Relaxed structures: I41/amd Mo2N(001) on Pnma BaCl2(100)

5 cells of Mo2N(001) on 2 of BaCl2(100), with [120] along [010]; the film is strained by −1.0% and −1.1% in the plane and +1.2% along its normal. The learned potential PET-MAD placed the film on the substrate, for up to three pairs of terminations. DFT then relaxed up to 6 Å on each side of the interface, with the rest of the substrate held and the rest of the film rigid, and the same atoms of each slab alone.

The interface (20 Ba, 40 Cl, 60 Mo and 30 N atoms), relaxed in r2SCAN+rVV10:
150
Lattice="9.4152 0 0 0 9.4223 0 0 0 44.8" pbc="T T F"
Cl 1.181 3.008 6.954
Cl 5.889 3.008 6.954
Cl 1.178 8.67 7.205
Cl 5.886 8.67 7.205
Ba 3.529 1.213 8.178
Ba 8.236 1.213 8.178
Ba 1.175 5.857 8.452
Ba 5.883 5.857 8.452
Cl 3.528 4.163 9.25
Cl 8.236 4.163 9.25
Cl 3.533 7.834 9.986
Cl 8.241 7.834 9.986
Cl 1.178 1.58 10.538
Cl 5.885 1.58 10.538
Cl 1.177 5.383 11.49
Cl 5.884 5.383 11.49
Ba 3.531 3.592 12.299
Ba 8.238 3.592 12.299
Ba 1.177 8.303 12.282
Ba 5.885 8.303 12.282
Cl 3.531 0.652 13.122
Cl 8.238 0.652 13.122
Cl 3.531 6.326 14.015
Cl 8.238 6.326 14.015
Cl 1.177 3.096 14.478
Cl 5.885 3.096 14.478
Cl 1.177 8.771 15.371
Cl 5.885 8.771 15.371
Ba 3.531 1.12 16.21
Ba 8.238 1.12 16.21
Ba 1.177 5.831 16.194
Ba 5.885 5.831 16.194
Cl 3.531 4.059 17.033
Cl 8.238 4.059 17.033
Cl 3.531 7.808 17.927
Cl 8.238 7.808 17.927
Cl 1.177 1.615 18.389
Cl 5.885 1.615 18.389
Cl 1.177 5.363 19.282
Cl 5.885 5.363 19.282
Ba 3.531 3.592 20.122
Ba 8.238 3.592 20.122
Ba 1.177 8.303 20.105
Ba 5.885 8.303 20.105
Cl 8.22 0.642 20.992
Cl 3.507 0.66 20.974
Cl 3.498 6.287 21.799
Cl 8.211 6.24 21.887
Cl 1.256 3.182 22.152
Cl 5.977 3.054 22.517
Cl 5.702 8.742 23.129
Cl 1.068 8.789 23.25
Ba 1.227 5.781 23.99
Ba 5.793 5.804 24.047
Ba 3.363 1.129 24.148
Ba 7.978 0.873 24.178
Cl 3.539 4.042 25.061
Cl 0.36 2.965 25.271
Cl 3.547 7.499 25.26
Cl 8.152 7.242 25.363
N 0.595 0.343 27.385
N 4.331 2.218 27.456
N 8.08 4.125 27.501
N 2.42 5.949 27.494
N 6.174 7.916 27.458
Mo 5.343 0.412 27.677
Mo 9.142 2.285 27.672
Mo 6.259 3.124 27.73
Mo 3.474 4.106 27.671
Mo 7.232 6.081 27.669
Mo 4.309 6.944 27.724
Mo 1.603 7.916 27.724
Mo 8.146 8.769 27.729
Mo 2.506 1.224 27.793
Mo 0.575 5.021 27.797
Mo 7.205 1.297 29.426
Mo 1.553 3.172 29.445
Mo 5.319 5.046 29.409
Mo 9.096 6.933 29.444
Mo 3.439 8.807 29.448
Mo 0.569 0.319 29.547
Mo 4.383 2.222 29.61
Mo 8.122 4.077 29.61
Mo 2.491 5.96 29.599
Mo 6.248 7.848 29.56
N 5.328 0.32 29.72
N 7.197 5.968 29.733
N 1.547 7.865 29.748
N 9.082 2.19 29.76
N 3.438 4.095 29.762
Mo 2.479 1.258 31.605
N 7.192 1.259 31.589
N 1.545 3.139 31.593
Mo 6.241 3.148 31.608
Mo 0.598 5.02 31.604
N 5.309 5.027 31.576
Mo 4.377 6.909 31.605
N 9.075 6.909 31.6
N 3.426 8.794 31.605
Mo 8.124 8.794 31.61
Mo 5.318 0.312 31.838
Mo 9.074 2.198 31.84
Mo 3.437 4.079 31.84
Mo 7.199 5.954 31.834
Mo 1.551 7.843 31.845
Mo 0.586 0.329 33.495
Mo 4.352 2.214 33.495
Mo 8.118 4.098 33.495
Mo 2.469 5.983 33.495
Mo 6.235 7.867 33.495
N 2.501 1.205 33.688
Mo 7.228 1.233 33.738
Mo 1.579 3.118 33.738
N 6.267 3.09 33.688
N 0.618 4.974 33.688
Mo 5.345 5.002 33.738
N 4.384 6.859 33.688
Mo 9.111 6.887 33.738
N 8.15 8.743 33.688
Mo 3.462 8.771 33.738
N 0.61 0.268 35.579
N 4.376 2.152 35.579
N 8.142 4.037 35.579
N 2.493 5.921 35.579
N 6.259 7.806 35.579
Mo 5.286 0.266 35.712
Mo 9.052 2.15 35.712
Mo 3.403 4.035 35.712
Mo 7.169 5.919 35.712
Mo 1.52 7.804 35.712
Mo 2.505 1.233 35.824
Mo 6.271 3.118 35.824
Mo 0.622 5.002 35.824
Mo 4.388 6.887 35.824
Mo 8.154 8.771 35.824
Mo 0.713 0.359 37.589
Mo 7.175 1.218 37.553
Mo 4.479 2.243 37.589
Mo 1.525 3.103 37.553
Mo 8.245 4.128 37.589
Mo 5.292 4.987 37.553
Mo 2.596 6.012 37.589
Mo 9.058 6.872 37.553
Mo 6.362 7.897 37.589
Mo 3.409 8.756 37.553
N 5.258 0.274 37.905
N 9.024 2.159 37.905
N 3.375 4.043 37.905
N 7.141 5.928 37.905
N 1.492 7.812 37.905

The strained slab of I41/amd Mo2N(001) alone (60 Mo and 30 N atoms), relaxed in r2SCAN+rVV10:
90
Lattice="9.4152 0 0 0 9.4223 0 0 0 24" pbc="T T F"
N 0.593 0.213 6.73
N 4.36 2.098 6.73
N 8.126 3.982 6.73
N 2.477 5.866 6.73
N 6.243 7.751 6.73
Mo 5.304 0.214 7.035
Mo 9.07 2.099 7.035
Mo 3.421 3.983 7.035
Mo 7.187 5.867 7.035
Mo 1.538 7.752 7.035
Mo 2.481 1.148 7.111
Mo 6.247 3.033 7.111
Mo 0.598 4.917 7.111
Mo 4.364 6.802 7.111
Mo 8.13 8.686 7.111
Mo 7.184 1.156 8.779
Mo 1.535 3.041 8.779
Mo 5.301 4.925 8.779
Mo 9.068 6.81 8.779
Mo 3.418 8.694 8.779
Mo 0.595 0.201 8.904
Mo 4.361 2.086 8.904
Mo 8.127 3.97 8.904
Mo 2.478 5.855 8.904
Mo 6.244 7.739 8.904
N 5.307 0.201 9.062
N 9.073 2.085 9.062
N 3.424 3.969 9.062
N 7.19 5.854 9.062
N 1.541 7.738 9.062
Mo 2.48 1.146 10.944
N 7.191 1.145 10.936
N 1.542 3.029 10.936
Mo 6.246 3.031 10.944
Mo 0.597 4.915 10.944
N 5.308 4.914 10.936
Mo 4.363 6.8 10.944
N 9.074 6.798 10.936
N 3.425 8.683 10.936
Mo 8.129 8.684 10.944
Mo 5.316 0.191 11.181
Mo 9.082 2.075 11.181
Mo 3.433 3.96 11.181
Mo 7.199 5.844 11.181
Mo 1.55 7.729 11.181
Mo 0.589 0.215 12.833
Mo 4.355 2.1 12.833
Mo 8.121 3.984 12.833
Mo 2.472 5.869 12.833
Mo 6.238 7.753 12.833
N 2.503 1.091 13.025
N 6.269 2.976 13.025
N 0.62 4.86 13.025
N 4.386 6.745 13.025
N 8.152 8.629 13.025
Mo 7.23 1.119 13.076
Mo 1.581 3.004 13.076
Mo 5.347 4.888 13.076
Mo 9.114 6.772 13.076
Mo 3.464 8.657 13.076
N 0.612 0.154 14.916
N 4.379 2.038 14.916
N 8.145 3.923 14.916
N 2.496 5.807 14.916
N 6.262 7.692 14.916
Mo 5.289 0.152 15.049
Mo 9.055 2.036 15.049
Mo 3.406 3.921 15.049
Mo 7.172 5.805 15.049
Mo 1.523 7.69 15.049
Mo 2.508 1.119 15.162
Mo 6.274 3.004 15.162
Mo 0.625 4.888 15.162
Mo 4.391 6.772 15.162
Mo 8.157 8.657 15.162
Mo 0.716 0.245 16.927
Mo 7.177 1.104 16.89
Mo 4.482 2.129 16.927
Mo 1.528 2.989 16.89
Mo 8.248 4.014 16.927
Mo 5.294 4.873 16.89
Mo 2.599 5.898 16.927
Mo 9.06 6.758 16.89
Mo 6.365 7.783 16.927
Mo 3.411 8.642 16.89
N 5.261 0.16 17.243
N 9.027 2.045 17.243
N 3.378 3.929 17.243
N 7.144 5.813 17.243
N 1.495 7.698 17.243
